Relaxed surfaces of CuPt3 (Pm-3m)

Miller indices refer to the conventional cell with roughly a = 3.9 Å. A slab's termination, or an adsorbate's site, needn't be the most stable one. Unless it was free, the lattice is the bulk crystal's, which may come from another functional.

A (111) slab (7 Cu and 21 Pt atoms), relaxed in r2SCAN+rVV10:
28
Lattice="5.4429 0 0 2.7215 4.7137 0 0 0 27.5524" pbc="T T F"
Cu 0 0 7.112
Pt 4.096 2.365 7.124
Pt 6.79 2.365 7.124
Pt 5.443 4.698 7.124
Pt 1.359 0.785 9.348
Pt 4.084 0.785 9.348
Pt 2.721 3.144 9.348
Cu 5.443 3.142 9.327
Cu 2.721 1.571 11.57
Pt 5.443 1.574 11.551
Pt 4.084 3.927 11.551
Pt 6.802 3.927 11.551
Cu 0 0 13.776
Pt 2.721 0 13.776
Pt 1.361 2.357 13.776
Pt 4.082 2.357 13.776
Pt 1.363 0.787 16.001
Pt 4.08 0.787 16.001
Pt 2.721 3.14 16.001
Cu 5.443 3.142 15.983
Cu 2.721 1.571 18.225
Pt 5.443 1.57 18.204
Pt 4.081 3.929 18.204
Pt 6.805 3.929 18.204
Cu 0 0 20.441
Pt 2.721 0.016 20.429
Pt 1.375 2.349 20.429
Pt 4.068 2.349 20.429

A (221) slab (8 Cu and 24 Pt atoms), relaxed in r2SCAN+rVV10 with the first 12 atoms held:
32
Lattice="5.4429 0 0 2.7215 8.1644 0 0 0 23.8418" pbc="T T F"
Cu 2.721 6.35 10.317
Pt 5.443 6.35 10.317
Pt 1.361 4.082 10.959
Pt 4.082 4.082 10.959
Pt 2.721 1.814 11.6
Cu 5.443 1.814 11.6
Pt 4.082 7.711 12.242
Pt 6.804 7.711 12.242
Pt 2.721 5.443 12.883
Cu 5.443 5.443 12.883
Pt 1.361 3.175 13.525
Pt 4.082 3.175 13.525
Pt 1.394 1.247 7.252
Pt 4.049 1.247 7.252
Cu 5.443 7.188 7.75
Pt 2.721 7.193 7.777
Pt 4.068 5.023 8.381
Pt 6.818 5.023 8.381
Cu 2.721 2.799 8.95
Pt 5.443 2.786 8.973
Pt 1.355 0.465 9.74
Pt 4.088 0.465 9.74
Cu 2.721 0.882 14.132
Pt 5.443 0.879 14.11
Pt 4.083 6.727 14.874
Pt 6.803 6.727 14.874
Cu 2.721 4.529 15.483
Pt 5.443 4.517 15.484
Pt 1.378 2.3 16.06
Pt 4.065 2.3 16.06
Pt 2.721 0.079 16.585
Cu 5.443 0.1 16.558

A (110) slab (12 Cu and 36 Pt atoms), relaxed in r2SCAN+rVV10:
48
Lattice="5.4429 0 0 0 7.6975 0 0 0 30.5488" pbc="T T F"
Pt 1.33 5.773 7.282
Pt 4.113 5.773 7.282
Cu 0 0.01 8.473
Pt 2.721 0.019 8.483
Cu 0 3.839 8.473
Pt 2.721 3.83 8.483
Pt 1.357 1.924 9.687
Pt 4.085 1.924 9.687
Pt 1.366 5.773 9.925
Pt 4.077 5.773 9.925
Pt 0 0.034 11.182
Cu 2.721 0.049 11.19
Pt 0 3.815 11.182
Cu 2.721 3.8 11.19
Pt 1.359 1.924 12.531
Pt 4.084 1.924 12.531
Pt 1.359 5.773 12.575
Pt 4.084 5.773 12.575
Cu 0 0.002 13.914
Pt 2.721 0.008 13.91
Cu 0 3.846 13.914
Pt 2.721 3.84 13.91
Pt 1.358 1.924 15.269
Pt 4.085 1.924 15.269
Pt 1.364 5.773 15.279
Pt 4.079 5.773 15.279
Pt 0 3.857 16.639
Cu 2.721 3.851 16.635
Pt 0 7.689 16.639
Cu 2.721 7.695 16.635
Pt 1.363 1.924 17.974
Pt 4.08 1.924 17.974
Pt 1.362 5.773 18.018
Pt 4.081 5.773 18.018
Cu 0 3.897 19.358
Pt 2.721 3.883 19.367
Cu 0 7.649 19.358
Pt 2.721 7.663 19.367
Pt 1.355 1.924 20.624
Pt 4.088 1.924 20.624
Pt 1.364 5.773 20.862
Pt 4.079 5.773 20.862
Pt 0 3.867 22.065
Cu 2.721 3.858 22.076
Pt 0 7.679 22.065
Cu 2.721 7.688 22.076
Pt 1.391 1.924 23.267
Pt 4.052 1.924 23.267

A (211) slab (14 Cu and 42 Pt atoms), relaxed in r2SCAN+rVV10:
56
Lattice="5.4429 0 0 0 13.3324 0 0 0 25.2187" pbc="T T F"
Pt 2.721 0.135 7.289
Cu 0 0.161 7.372
Pt 1.358 2.333 7.955
Pt 4.085 2.333 7.955
Pt 1.365 8.993 8.022
Pt 4.077 8.993 8.022
Pt 0 4.476 8.628
Cu 2.721 4.504 8.626
Cu 2.721 11.171 8.613
Pt 0 11.154 8.665
Pt 1.367 6.684 9.348
Pt 4.076 6.684 9.348
Pt 1.365 13.318 9.581
Pt 4.078 13.318 9.581
Cu 0 2.233 10.269
Pt 2.721 2.231 10.308
Cu 0 8.883 10.273
Pt 2.721 8.879 10.298
Pt 1.361 4.471 10.98
Pt 4.082 4.471 10.98
Pt 1.365 11.104 11.088
Pt 4.078 11.104 11.088
Pt 0 6.674 11.772
Cu 2.721 6.668 11.753
Pt 0 13.308 11.904
Cu 2.721 13.327 11.903
Pt 1.361 2.222 12.609
Pt 4.082 2.222 12.609
Pt 1.361 8.888 12.609
Pt 4.082 8.888 12.609
Cu 0 4.449 13.315
Pt 2.721 4.469 13.315
Pt 2.721 11.103 13.447
Cu 0 11.109 13.465
Pt 1.356 6.672 14.13
Pt 4.086 6.672 14.13
Pt 1.36 13.306 14.238
Pt 4.083 13.306 14.238
Pt 0 2.213 14.911
Pt 0 8.898 14.921
Cu 2.721 8.893 14.946
Cu 2.721 2.211 14.95
Pt 1.356 4.458 15.638
Pt 4.087 4.458 15.638
Pt 1.354 11.092 15.871
Pt 4.088 11.092 15.871
Cu 0 6.606 16.605
Pt 2.721 6.623 16.553
Cu 0 13.272 16.593
Pt 2.721 13.3 16.591
Pt 1.356 8.783 17.197
Pt 4.087 8.783 17.197
Pt 1.364 2.111 17.263
Pt 4.079 2.111 17.263
Cu 2.721 4.283 17.847
Pt 0 4.309 17.929
